Relaxed structures from a DFT study of the reaction PH2* → PH* + H* (decomposition of an adsorbed fragment; the group's H moves to a surface Si atom that is two bonds from its site, and its P atom bonds to a surface Ge atom that is two bonds from its site) at the two atoms of one dimer (Si-PH2 and Si-H) on otherwise clean Si0.5Ge0.5(001)-2×1, strained to the lattice of Si (−2.0%)

They can include metastable forms and reference structures, such as a clean host or a free molecule. Learned potentials proposed many of the starting structures, and made any amorphous part.

A slab (Ge55H37PSi57), relaxed in r2SCAN+rVV10 with the first 64 atoms held:
150
Lattice="15.3748 0 0 0 15.3748 0 0 0 25" pbc="T T F"
H 1.922 0.803 6.033
H 5.766 0.766 6
H 9.609 0.803 6.033
H 13.453 0.766 6
H 1.922 3.04 6.033
H 9.609 3.04 6.033
H 5.766 3.078 6
H 13.453 3.078 6
H 1.922 4.647 6.033
H 5.766 4.647 6.033
H 9.609 4.61 6
H 13.453 4.61 6
H 1.922 6.884 6.033
H 5.766 6.884 6.033
H 9.609 6.921 6
H 13.453 6.921 6
H 1.922 8.453 6
H 5.766 8.453 6
H 9.609 8.453 6
H 13.453 8.491 6.033
H 13.453 10.728 6.033
H 1.922 10.765 6
H 5.766 10.765 6
H 9.609 10.765 6
H 1.922 12.335 6.033
H 5.766 12.335 6.033
H 9.609 12.297 6
H 13.453 12.335 6.033
H 1.922 14.571 6.033
H 5.766 14.571 6.033
H 9.609 14.609 6
H 13.453 14.571 6.033
Si 1.922 1.922 7.018
Ge 5.766 1.922 7.018
Si 9.609 1.922 7.018
Ge 13.453 1.922 7.018
Si 1.922 5.766 7.018
Si 5.766 5.766 7.018
Ge 9.609 5.766 7.018
Ge 13.453 5.766 7.018
Ge 1.922 9.609 7.018
Ge 5.766 9.609 7.018
Ge 9.609 9.609 7.018
Si 13.453 9.609 7.018
Si 1.922 13.453 7.018
Si 5.766 13.453 7.018
Ge 9.609 13.453 7.018
Si 13.453 13.453 7.018
Si 0 1.922 8.424
Ge 3.844 1.922 8.424
Si 7.687 1.922 8.424
Ge 11.531 1.922 8.424
Ge 0 5.766 8.424
Si 3.844 5.766 8.424
Ge 7.687 5.766 8.424
Ge 11.531 5.766 8.424
Ge 0 9.609 8.424
Si 3.844 9.609 8.424
Si 7.687 9.609 8.424
Si 11.531 9.609 8.424
Ge 0 13.453 8.424
Ge 3.844 13.453 8.424
Si 7.687 13.453 8.424
Si 11.531 13.453 8.424
Si 7.669 0.004 9.805
Si 15.312 0.03 9.815
Ge 7.67 3.812 9.826
Si 11.629 3.828 9.801
Ge 15.341 3.813 9.844
Si 3.886 3.858 9.775
Ge 3.827 7.697 9.807
Ge 7.671 7.717 9.841
Ge 11.573 7.737 9.819
Si 15.362 7.689 9.817
Ge 3.882 11.499 9.846
Si 7.692 11.523 9.784
Si 11.525 11.521 9.801
Si 15.353 11.532 9.823
Ge 3.84 0.002 9.883
Ge 11.516 15.353 9.882
Si 1.844 0.027 11.146
Ge 9.693 3.748 11.101
Ge 1.985 3.815 11.149
Si 1.879 7.715 11.142
Si 9.637 7.773 11.129
Si 1.899 11.513 11.119
Si 9.588 11.494 11.142
Si 9.532 0.005 11.22
Si 13.453 0.01 11.301
Ge 5.729 3.809 11.291
Si 13.451 3.82 11.3
Ge 5.728 7.726 11.315
Ge 13.497 7.72 11.304
Ge 5.84 11.512 11.325
Ge 13.443 11.538 11.285
Ge 5.797 15.37 11.345
Ge 9.793 5.781 12.31
Si 1.909 1.893 12.522
Ge 1.956 5.79 12.544
Si 1.895 9.628 12.465
Ge 1.894 13.448 12.498
Si 9.534 13.413 12.471
Si 9.523 1.925 12.603
Si 9.548 9.599 12.559
Si 13.429 1.923 12.696
Ge 13.544 5.745 12.743
Ge 5.729 5.763 12.712
Si 13.489 13.484 12.708
Si 13.473 9.626 12.755
Ge 5.79 13.433 12.837
Ge 5.731 1.926 12.856
Ge 5.774 9.601 12.866
Ge 7.903 5.779 13.704
Ge 0.033 1.866 14.046
Ge 11.498 5.784 14.029
Si 0.095 9.536 14.004
Ge 11.431 9.576 14.03
Si 3.666 9.696 14.025
Ge 11.439 13.408 13.952
Si 3.673 1.986 14.076
Ge 11.446 2.008 14.064
Si 0.122 5.913 14.116
Si 3.733 13.268 14.084
Si 7.842 13.473 14.094
Si 0.035 13.569 14.078
Ge 3.809 5.632 14.231
Si 7.801 9.525 14.197
Ge 7.756 1.925 14.276
Si 0.964 3.889 14.846
Si 2.812 7.685 14.813
Si 0.937 11.559 14.779
Ge 10.447 0 14.929
Ge 2.844 15.301 14.89
Si 10.828 3.929 15.322
Si 8.428 7.449 15.283
Si 10.809 7.658 15.29
Si 8.363 11.525 15.319
Ge 10.798 11.518 15.33
Ge 8.402 4.126 15.378
Si 0.584 7.759 15.527
Si 8.186 15.297 15.608
Ge 3.221 3.733 15.748
Ge 3.206 11.474 15.66
Ge 0.462 15.371 15.696
H 6.469 5.907 16.621
H 11.448 3.916 16.678
H 11.371 7.656 16.673
H 7.852 11.573 16.719
H 11.432 11.58 16.726
P 7.844 5.927 17.01

A slab (Ge55H35PSi57), relaxed in r2SCAN+rVV10 with the first 64 atoms held:
148
Lattice="15.3748 0 0 0 15.3748 0 0 0 25" pbc="T T F"
H 1.922 0.803 6.033
H 5.766 0.766 6
H 9.609 0.803 6.033
H 13.453 0.766 6
H 1.922 3.04 6.033
H 9.609 3.04 6.033
H 5.766 3.078 6
H 13.453 3.078 6
H 1.922 4.647 6.033
H 5.766 4.647 6.033
H 9.609 4.61 6
H 13.453 4.61 6
H 1.922 6.884 6.033
H 5.766 6.884 6.033
H 9.609 6.921 6
H 13.453 6.921 6
H 1.922 8.453 6
H 5.766 8.453 6
H 9.609 8.453 6
H 13.453 8.491 6.033
H 13.453 10.728 6.033
H 1.922 10.765 6
H 5.766 10.765 6
H 9.609 10.765 6
H 1.922 12.335 6.033
H 5.766 12.335 6.033
H 9.609 12.297 6
H 13.453 12.335 6.033
H 1.922 14.571 6.033
H 5.766 14.571 6.033
H 9.609 14.609 6
H 13.453 14.571 6.033
Si 1.922 1.922 7.018
Ge 5.766 1.922 7.018
Si 9.609 1.922 7.018
Ge 13.453 1.922 7.018
Si 1.922 5.766 7.018
Si 5.766 5.766 7.018
Ge 9.609 5.766 7.018
Ge 13.453 5.766 7.018
Ge 1.922 9.609 7.018
Ge 5.766 9.609 7.018
Ge 9.609 9.609 7.018
Si 13.453 9.609 7.018
Si 1.922 13.453 7.018
Si 5.766 13.453 7.018
Ge 9.609 13.453 7.018
Si 13.453 13.453 7.018
Si 0 1.922 8.424
Ge 3.844 1.922 8.424
Si 7.687 1.922 8.424
Ge 11.531 1.922 8.424
Ge 0 5.766 8.424
Si 3.844 5.766 8.424
Ge 7.687 5.766 8.424
Ge 11.531 5.766 8.424
Ge 0 9.609 8.424
Si 3.844 9.609 8.424
Si 7.687 9.609 8.424
Si 11.531 9.609 8.424
Ge 0 13.453 8.424
Ge 3.844 13.453 8.424
Si 7.687 13.453 8.424
Si 11.531 13.453 8.424
Si 7.668 0.004 9.804
Si 15.312 0.03 9.813
Ge 7.672 3.812 9.829
Si 11.629 3.827 9.802
Ge 15.343 3.813 9.843
Si 3.887 3.858 9.775
Ge 3.825 7.697 9.804
Ge 7.671 7.718 9.841
Ge 11.572 7.738 9.819
Si 15.362 7.689 9.816
Ge 3.883 11.499 9.846
Si 7.693 11.523 9.787
Si 11.525 11.521 9.802
Si 15.353 11.531 9.822
Ge 3.839 0.002 9.882
Ge 11.512 15.353 9.884
Si 1.843 0.027 11.144
Ge 9.696 3.743 11.108
Ge 1.986 3.815 11.148
Si 1.879 7.715 11.141
Si 9.637 7.776 11.131
Si 1.899 11.513 11.118
Si 9.59 11.495 11.147
Si 9.528 0.005 11.223
Si 13.453 0.01 11.298
Ge 5.73 3.808 11.292
Si 13.452 3.82 11.298
Ge 5.723 7.727 11.31
Ge 13.496 7.718 11.302
Ge 5.84 11.512 11.327
Ge 13.444 11.537 11.283
Ge 5.794 15.371 11.342
Ge 9.793 5.779 12.309
Si 1.909 1.893 12.521
Ge 1.955 5.791 12.543
Si 1.894 9.628 12.464
Ge 1.893 13.449 12.497
Si 9.525 13.412 12.479
Si 9.518 1.923 12.613
Si 9.542 9.605 12.567
Si 13.434 1.923 12.692
Ge 13.545 5.743 12.743
Ge 5.725 5.765 12.709
Si 13.491 13.484 12.703
Si 13.475 9.625 12.752
Ge 5.786 13.436 12.836
Ge 5.73 1.924 12.857
Ge 5.769 9.597 12.865
Ge 7.899 5.786 13.7
Ge 0.034 1.864 14.046
Ge 11.505 5.777 14.037
Si 0.095 9.534 14.004
Ge 11.441 9.568 14.032
Si 3.663 9.696 14.024
Ge 11.447 13.401 13.952
Si 3.672 1.986 14.076
Ge 11.457 2.011 14.067
Si 0.123 5.912 14.115
Si 3.73 13.268 14.083
Si 7.83 13.481 14.098
Si 0.035 13.569 14.077
Ge 3.808 5.632 14.231
Si 7.793 9.52 14.2
Ge 7.749 1.917 14.282
Si 0.962 3.888 14.848
Si 2.808 7.685 14.811
Si 0.934 11.558 14.779
Ge 10.454 -0.001 14.915
Ge 2.842 15.301 14.89
Si 10.815 3.921 15.31
Si 8.428 7.447 15.286
Si 10.81 7.652 15.291
Si 8.338 11.527 15.314
Ge 10.791 11.514 15.335
Ge 8.389 4.126 15.375
Si 0.581 7.758 15.528
Si 8.192 15.296 15.616
Ge 3.22 3.733 15.747
Ge 3.203 11.474 15.659
Ge 0.46 15.37 15.697
H 6.463 5.91 16.613
H 11.372 7.659 16.673
H 7.826 11.572 16.714
P 7.836 5.924 17.008

A slab (Ge55H35PSi57), relaxed in r2SCAN+rVV10 with the first 64 atoms held:
148
Lattice="15.3748 0 0 0 15.3748 0 0 0 25" pbc="T T F"
H 1.922 0.803 6.033
H 5.766 0.766 6
H 9.609 0.803 6.033
H 13.453 0.766 6
H 1.922 3.04 6.033
H 9.609 3.04 6.033
H 5.766 3.078 6
H 13.453 3.078 6
H 1.922 4.647 6.033
H 5.766 4.647 6.033
H 9.609 4.61 6
H 13.453 4.61 6
H 1.922 6.884 6.033
H 5.766 6.884 6.033
H 9.609 6.922 6
H 13.453 6.922 6
H 1.922 8.453 6
H 5.766 8.453 6
H 9.609 8.453 6
H 13.453 8.491 6.033
H 13.453 10.728 6.033
H 1.922 10.765 6
H 5.766 10.765 6
H 9.609 10.765 6
H 1.922 12.335 6.033
H 5.766 12.335 6.033
H 9.609 12.297 6
H 13.453 12.335 6.033
H 1.922 14.571 6.033
H 5.766 14.571 6.033
H 9.609 14.609 6
H 13.453 14.571 6.033
Si 1.922 1.922 7.018
Ge 5.766 1.922 7.018
Si 9.609 1.922 7.018
Ge 13.453 1.922 7.018
Si 1.922 5.766 7.018
Si 5.766 5.766 7.018
Ge 9.609 5.766 7.018
Ge 13.453 5.766 7.018
Ge 1.922 9.609 7.018
Ge 5.766 9.609 7.018
Ge 9.609 9.609 7.018
Si 13.453 9.609 7.018
Si 1.922 13.453 7.018
Si 5.766 13.453 7.018
Ge 9.609 13.453 7.018
Si 13.453 13.453 7.018
Si 0 1.922 8.424
Ge 3.844 1.922 8.424
Si 7.687 1.922 8.424
Ge 11.531 1.922 8.424
Ge 0 5.766 8.424
Si 3.844 5.766 8.424
Ge 7.687 5.766 8.424
Ge 11.531 5.766 8.424
Ge 0 9.609 8.424
Si 3.844 9.609 8.424
Si 7.687 9.609 8.424
Si 11.531 9.609 8.424
Ge 0 13.453 8.424
Ge 3.844 13.453 8.424
Si 7.687 13.453 8.424
Si 11.531 13.453 8.424
Si 7.668 0.004 9.805
Si 15.311 0.029 9.816
Ge 7.67 3.813 9.826
Si 11.63 3.828 9.802
Ge 15.344 3.813 9.842
Si 3.886 3.858 9.774
Ge 3.819 7.697 9.806
Ge 7.663 7.717 9.839
Ge 11.57 7.739 9.822
Si 15.356 7.691 9.82
Ge 3.882 11.499 9.846
Si 7.698 11.524 9.785
Si 11.532 11.522 9.803
Si 15.352 11.531 9.823
Ge 3.838 0.001 9.883
Ge 11.518 15.352 9.883
Si 1.844 0.025 11.147
Ge 1.986 3.813 11.149
Ge 9.693 3.752 11.103
Si 1.874 7.713 11.145
Si 9.626 7.774 11.126
Si 1.899 11.511 11.118
Si 9.595 11.5 11.145
Si 9.532 0.009 11.217
Si 13.454 0.004 11.306
Ge 5.729 3.807 11.289
Si 13.455 3.82 11.297
Ge 5.72 7.723 11.311
Ge 13.491 7.729 11.312
Ge 5.844 11.511 11.32
Ge 13.45 11.539 11.292
Ge 5.796 15.373 11.344
Ge 9.798 5.786 12.317
Si 1.911 1.892 12.523
Ge 1.959 5.788 12.546
Si 1.893 9.628 12.467
Ge 1.897 13.445 12.496
Si 9.572 13.419 12.483
Si 9.526 1.925 12.601
Si 9.573 9.606 12.564
Si 13.434 1.923 12.69
Ge 13.55 5.746 12.738
Ge 5.72 5.763 12.71
Si 13.479 13.482 12.722
Si 13.456 9.633 12.773
Ge 5.786 13.43 12.829
Ge 5.733 1.925 12.857
Ge 5.766 9.601 12.859
Ge 7.896 5.774 13.695
Ge 0.034 1.864 14.046
Ge 11.509 5.793 14.032
Si 0.091 9.539 14.005
Si 3.663 9.698 14.029
Ge 11.451 13.312 14.01
Si 3.675 1.99 14.078
Ge 11.453 1.997 14.055
Si 0.124 5.911 14.116
Ge 11.421 9.657 14.077
Si 3.732 13.269 14.086
Si 7.833 13.506 14.096
Si 0.038 13.566 14.075
Ge 3.809 5.632 14.239
Si 7.782 9.478 14.207
Ge 7.761 1.914 14.271
Si 0.966 3.887 14.846
Si 2.811 7.685 14.815
Si 0.939 11.558 14.782
Si 8.736 11.504 14.893
Ge 2.845 15.306 14.889
Ge 10.496 15.335 14.904
Si 10.847 3.925 15.314
Si 8.475 7.423 15.29
Si 10.848 7.683 15.286
Ge 8.421 4.115 15.368
Si 0.583 7.76 15.525
Si 8.233 15.304 15.628
Ge 3.209 11.476 15.665
Ge 11.022 11.52 15.704
Ge 0.464 15.368 15.694
Ge 3.223 3.733 15.754
H 11.453 3.909 16.676
H 11.384 7.66 16.679
P 7.596 5.903 16.827
H 8.556 5.946 17.879

A slab (Ge55H35PSi57), relaxed in r2SCAN+rVV10 with the first 64 atoms held:
148
Lattice="15.3748 0 0 0 15.3748 0 0 0 25" pbc="T T F"
H 1.922 0.803 6.033
H 5.766 0.766 6
H 9.609 0.803 6.033
H 13.453 0.766 6
H 1.922 3.04 6.033
H 9.609 3.04 6.033
H 5.766 3.078 6
H 13.453 3.078 6
H 1.922 4.647 6.033
H 5.766 4.647 6.033
H 9.609 4.61 6
H 13.453 4.61 6
H 1.922 6.884 6.033
H 5.766 6.884 6.033
H 9.609 6.922 6
H 13.453 6.922 6
H 1.922 8.453 6
H 5.766 8.453 6
H 9.609 8.453 6
H 13.453 8.491 6.033
H 13.453 10.728 6.033
H 1.922 10.765 6
H 5.766 10.765 6
H 9.609 10.765 6
H 1.922 12.335 6.033
H 5.766 12.335 6.033
H 9.609 12.297 6
H 13.453 12.335 6.033
H 1.922 14.571 6.033
H 5.766 14.571 6.033
H 9.609 14.609 6
H 13.453 14.571 6.033
Si 1.922 1.922 7.018
Ge 5.766 1.922 7.018
Si 9.609 1.922 7.018
Ge 13.453 1.922 7.018
Si 1.922 5.766 7.018
Si 5.766 5.766 7.018
Ge 9.609 5.766 7.018
Ge 13.453 5.766 7.018
Ge 1.922 9.609 7.018
Ge 5.766 9.609 7.018
Ge 9.609 9.609 7.018
Si 13.453 9.609 7.018
Si 1.922 13.453 7.018
Si 5.766 13.453 7.018
Ge 9.609 13.453 7.018
Si 13.453 13.453 7.018
Si 0 1.922 8.424
Ge 3.844 1.922 8.424
Si 7.687 1.922 8.424
Ge 11.531 1.922 8.424
Ge 0 5.766 8.424
Si 3.844 5.766 8.424
Ge 7.687 5.766 8.424
Ge 11.531 5.766 8.424
Ge 0 9.609 8.424
Si 3.844 9.609 8.424
Si 7.687 9.609 8.424
Si 11.531 9.609 8.424
Ge 0 13.453 8.424
Ge 3.844 13.453 8.424
Si 7.687 13.453 8.424
Si 11.531 13.453 8.424
Si 7.668 0.004 9.805
Si 15.31 0.029 9.817
Ge 7.67 3.813 9.826
Si 11.631 3.828 9.801
Ge 15.343 3.813 9.842
Si 3.887 3.858 9.775
Ge 3.821 7.697 9.807
Ge 7.663 7.717 9.839
Ge 11.57 7.739 9.822
Si 15.355 7.691 9.82
Ge 3.881 11.499 9.846
Si 7.697 11.524 9.785
Si 11.532 11.522 9.803
Si 15.351 11.531 9.823
Ge 3.838 0.002 9.884
Ge 11.519 15.352 9.883
Si 1.843 0.025 11.147
Ge 1.986 3.813 11.149
Ge 9.693 3.75 11.1
Si 1.874 7.714 11.145
Si 9.626 7.774 11.123
Si 1.899 11.511 11.119
Si 9.595 11.5 11.144
Si 9.532 0.008 11.216
Si 13.453 0.005 11.307
Ge 5.731 3.808 11.292
Si 13.454 3.821 11.298
Ge 5.723 7.721 11.313
Ge 13.491 7.729 11.313
Ge 5.844 11.511 11.32
Ge 13.449 11.538 11.293
Ge 5.796 15.372 11.344
Ge 9.793 5.784 12.309
Si 1.911 1.892 12.523
Ge 1.953 5.788 12.544
Si 1.892 9.628 12.466
Ge 1.897 13.445 12.497
Si 9.573 13.419 12.483
Si 9.529 1.925 12.599
Si 9.574 9.605 12.561
Si 13.432 1.924 12.692
Ge 13.545 5.746 12.741
Ge 5.726 5.761 12.715
Si 13.478 13.483 12.722
Si 13.454 9.632 12.774
Ge 5.786 13.429 12.83
Ge 5.734 1.925 12.858
Ge 5.765 9.601 12.859
Ge 7.902 5.771 13.703
Ge 0.034 1.866 14.046
Ge 11.501 5.792 14.027
Si 0.089 9.54 14.005
Si 3.662 9.698 14.029
Ge 11.451 13.313 14.011
Si 3.676 1.989 14.078
Ge 11.451 2.002 14.057
Si 0.12 5.912 14.117
Ge 11.417 9.653 14.078
Si 3.732 13.269 14.087
Si 7.833 13.506 14.096
Si 0.037 13.568 14.076
Ge 3.805 5.632 14.232
Si 7.783 9.485 14.205
Ge 7.764 1.908 14.27
Si 0.962 3.889 14.848
Si 2.808 7.686 14.814
Si 0.938 11.56 14.783
Si 8.74 11.507 14.895
Ge 2.844 15.305 14.89
Ge 10.498 15.338 14.904
Si 10.836 3.927 15.315
Si 8.46 7.426 15.287
Si 10.835 7.68 15.284
Ge 8.41 4.116 15.375
Si 0.582 7.762 15.524
Si 8.235 15.302 15.63
Ge 3.209 11.476 15.665
Ge 11.026 11.519 15.704
Ge 0.464 15.369 15.695
Ge 3.22 3.734 15.751
H 6.485 5.901 16.622
H 11.454 3.914 16.672
H 11.375 7.654 16.675
P 7.858 5.915 17.016

A slab (Ge55H35PSi57), relaxed in r2SCAN+rVV10 with the first 64 atoms held:
148
Lattice="15.3748 0 0 0 15.3748 0 0 0 25" pbc="T T F"
H 1.922 0.803 6.033
H 5.766 0.766 6
H 9.609 0.803 6.033
H 13.453 0.766 6
H 1.922 3.04 6.033
H 9.609 3.04 6.033
H 5.766 3.078 6
H 13.453 3.078 6
H 1.922 4.647 6.033
H 5.766 4.647 6.033
H 9.609 4.61 6
H 13.453 4.61 6
H 1.922 6.884 6.033
H 5.766 6.884 6.033
H 9.609 6.922 6
H 13.453 6.922 6
H 1.922 8.453 6
H 5.766 8.453 6
H 9.609 8.453 6
H 13.453 8.491 6.033
H 13.453 10.728 6.033
H 1.922 10.765 6
H 5.766 10.765 6
H 9.609 10.765 6
H 1.922 12.335 6.033
H 5.766 12.335 6.033
H 9.609 12.297 6
H 13.453 12.335 6.033
H 1.922 14.571 6.033
H 5.766 14.571 6.033
H 9.609 14.609 6
H 13.453 14.571 6.033
Si 1.922 1.922 7.018
Ge 5.766 1.922 7.018
Si 9.609 1.922 7.018
Ge 13.453 1.922 7.018
Si 1.922 5.766 7.018
Si 5.766 5.766 7.018
Ge 9.609 5.766 7.018
Ge 13.453 5.766 7.018
Ge 1.922 9.609 7.018
Ge 5.766 9.609 7.018
Ge 9.609 9.609 7.018
Si 13.453 9.609 7.018
Si 1.922 13.453 7.018
Si 5.766 13.453 7.018
Ge 9.609 13.453 7.018
Si 13.453 13.453 7.018
Si 0 1.922 8.424
Ge 3.844 1.922 8.424
Si 7.687 1.922 8.424
Ge 11.531 1.922 8.424
Ge 0 5.766 8.424
Si 3.844 5.766 8.424
Ge 7.687 5.766 8.424
Ge 11.531 5.766 8.424
Ge 0 9.609 8.424
Si 3.844 9.609 8.424
Si 7.687 9.609 8.424
Si 11.531 9.609 8.424
Ge 0 13.453 8.424
Ge 3.844 13.453 8.424
Si 7.687 13.453 8.424
Si 11.531 13.453 8.424
Si 15.311 0.029 9.817
Ge 7.672 3.819 9.845
Si 3.895 3.872 9.799
Ge 3.823 7.681 9.809
Ge 7.66 7.711 9.835
Ge 11.568 7.7 9.823
Si 15.356 7.682 9.82
Si 0.003 11.535 9.813
Ge 3.878 11.511 9.826
Si 7.7 11.532 9.764
Si 11.585 11.548 9.755
Si 7.666 15.372 9.802
Ge 15.314 3.817 9.851
Si 11.574 3.855 9.854
Ge 11.521 15.336 9.88
Ge 3.838 15.369 9.883
Si 9.651 11.576 11.031
Si 1.844 0.028 11.148
Ge 1.969 3.812 11.143
Si 1.875 7.713 11.144
Si 9.621 7.677 11.118
Si 1.915 11.512 11.121
Ge 9.636 3.835 11.226
Si 9.533 15.326 11.205
Si 13.453 0.011 11.305
Ge 5.755 3.85 11.341
Si 13.422 3.838 11.329
Ge 5.726 7.678 11.318
Ge 13.492 7.695 11.312
Ge 5.829 11.551 11.278
Ge 13.478 11.553 11.263
Ge 5.795 15.354 11.343
Si 9.738 9.642 12.27
Si 1.913 1.895 12.524
Si 9.576 1.865 12.547
Ge 1.902 5.784 12.537
Si 1.935 9.627 12.468
Ge 1.897 13.447 12.497
Si 9.517 13.376 12.521
Ge 9.587 5.838 12.617
Si 13.422 1.923 12.702
Ge 5.742 9.621 12.742
Si 13.541 9.636 12.702
Si 13.494 13.481 12.708
Ge 5.712 1.915 12.828
Ge 13.45 5.753 12.818
Ge 5.763 5.783 12.852
Ge 5.81 13.422 12.863
Si 7.932 9.649 13.658
Ge 11.493 9.588 13.897
Ge 0.032 1.876 14.041
Si 0.128 9.552 13.993
Si 3.706 9.701 14.038
Ge 11.448 13.402 13.963
Ge 7.774 1.782 14.146
Si 3.673 1.994 14.086
Ge 11.451 2.067 14.084
Si 0.081 5.923 14.128
Si 3.735 13.274 14.08
Si 0.04 13.578 14.081
Ge 3.744 5.631 14.216
Ge 11.416 5.75 14.207
Si 7.828 13.402 14.21
Ge 7.735 5.964 14.322
Si 2.806 7.7 14.816
Si 0.956 11.574 14.781
Ge 10.495 0.017 14.924
Si 0.944 3.902 14.852
Ge 2.844 15.306 14.889
Ge 8.736 3.852 15.041
Si 8.39 11.283 15.23
Si 10.843 7.793 15.301
Si 8.47 8.105 15.294
Ge 10.812 11.459 15.266
Si 0.581 7.779 15.522
Si 8.225 15.276 15.638
Ge 0.464 0.009 15.694
Si 11.037 3.855 15.664
Ge 3.228 11.485 15.663
Ge 3.201 3.742 15.756
H 6.45 9.67 16.505
H 11.405 7.965 16.672
H 11.435 11.442 16.668
P 7.817 9.708 16.923

A slab (Ge55H35PSi57), relaxed in r2SCAN+rVV10 with the first 64 atoms held:
148
Lattice="15.3748 0 0 0 15.3748 0 0 0 25" pbc="T T F"
H 1.922 0.803 6.033
H 5.766 0.766 6
H 9.609 0.803 6.033
H 13.453 0.766 6
H 1.922 3.04 6.033
H 9.609 3.04 6.033
H 5.766 3.078 6
H 13.453 3.078 6
H 1.922 4.647 6.033
H 5.766 4.647 6.033
H 9.609 4.61 6
H 13.453 4.61 6
H 1.922 6.884 6.033
H 5.766 6.884 6.033
H 9.609 6.922 6
H 13.453 6.922 6
H 1.922 8.453 6
H 5.766 8.453 6
H 9.609 8.453 6
H 13.453 8.491 6.033
H 13.453 10.728 6.033
H 1.922 10.765 6
H 5.766 10.765 6
H 9.609 10.765 6
H 1.922 12.335 6.033
H 5.766 12.335 6.033
H 9.609 12.297 6
H 13.453 12.335 6.033
H 1.922 14.571 6.033
H 5.766 14.571 6.033
H 9.609 14.609 6
H 13.453 14.571 6.033
Si 1.922 1.922 7.018
Ge 5.766 1.922 7.018
Si 9.609 1.922 7.018
Ge 13.453 1.922 7.018
Si 1.922 5.766 7.018
Si 5.766 5.766 7.018
Ge 9.609 5.766 7.018
Ge 13.453 5.766 7.018
Ge 1.922 9.609 7.018
Ge 5.766 9.609 7.018
Ge 9.609 9.609 7.018
Si 13.453 9.609 7.018
Si 1.922 13.453 7.018
Si 5.766 13.453 7.018
Ge 9.609 13.453 7.018
Si 13.453 13.453 7.018
Si 0 1.922 8.424
Ge 3.844 1.922 8.424
Si 7.687 1.922 8.424
Ge 11.531 1.922 8.424
Ge 0 5.766 8.424
Si 3.844 5.766 8.424
Ge 7.687 5.766 8.424
Ge 11.531 5.766 8.424
Ge 0 9.609 8.424
Si 3.844 9.609 8.424
Si 7.687 9.609 8.424
Si 11.531 9.609 8.424
Ge 0 13.453 8.424
Ge 3.844 13.453 8.424
Si 7.687 13.453 8.424
Si 11.531 13.453 8.424
Si 15.312 0.029 9.816
Ge 7.672 3.819 9.845
Si 3.896 3.872 9.799
Ge 3.822 7.68 9.808
Ge 7.661 7.711 9.836
Ge 11.566 7.7 9.824
Si 15.357 7.682 9.82
Si 0.004 11.535 9.813
Ge 3.876 11.511 9.825
Si 7.7 11.531 9.765
Si 11.583 11.547 9.756
Si 7.666 15.372 9.802
Ge 15.314 3.817 9.851
Si 11.575 3.855 9.854
Ge 11.521 15.336 9.88
Ge 3.838 15.37 9.883
Si 9.65 11.573 11.035
Si 1.844 0.029 11.147
Ge 1.969 3.813 11.142
Si 1.875 7.715 11.145
Si 9.62 7.678 11.123
Si 1.915 11.512 11.122
Ge 9.637 3.835 11.226
Si 9.533 15.324 11.205
Si 13.454 0.012 11.303
Ge 5.755 3.849 11.34
Si 13.423 3.838 11.328
Ge 5.724 7.677 11.315
Ge 13.492 7.695 11.311
Ge 5.827 11.551 11.276
Ge 13.478 11.554 11.262
Ge 5.795 15.353 11.343
Si 9.739 9.642 12.283
Si 1.913 1.896 12.523
Si 9.575 1.864 12.546
Ge 1.904 5.785 12.536
Si 1.939 9.628 12.471
Ge 1.896 13.449 12.496
Si 9.515 13.375 12.522
Ge 9.587 5.836 12.619
Si 13.422 1.923 12.701
Ge 5.737 9.62 12.738
Si 13.547 9.635 12.7
Si 13.496 13.484 12.705
Ge 5.711 1.915 12.827
Ge 13.453 5.752 12.816
Ge 5.764 5.783 12.85
Ge 5.807 13.421 12.861
Si 7.924 9.647 13.658
Ge 11.5 9.589 13.902
Ge 0.032 1.876 14.041
Si 0.131 9.552 13.993
Si 3.709 9.703 14.044
Ge 11.45 13.408 13.96
Ge 7.774 1.781 14.146
Si 3.673 1.994 14.085
Ge 11.45 2.068 14.083
Si 0.083 5.924 14.127
Si 3.733 13.272 14.08
Si 0.04 13.578 14.079
Ge 3.745 5.633 14.215
Ge 11.42 5.744 14.205
Si 7.824 13.396 14.209
Ge 7.733 5.966 14.32
Si 2.81 7.702 14.82
Si 0.958 11.575 14.778
Ge 10.494 0.019 14.922
Si 0.945 3.902 14.85
Ge 2.844 15.305 14.887
Ge 8.734 3.854 15.037
Si 8.404 11.286 15.232
Si 10.86 7.788 15.301
Si 8.485 8.098 15.295
Ge 10.825 11.463 15.267
Si 0.582 7.779 15.522
Si 8.223 15.273 15.636
Ge 0.464 0.008 15.693
Si 11.035 3.853 15.665
Ge 3.228 11.487 15.667
Ge 3.201 3.743 15.754
H 11.414 7.956 16.676
P 7.539 9.69 16.703
H 11.443 11.449 16.672
H 8.378 9.722 17.853
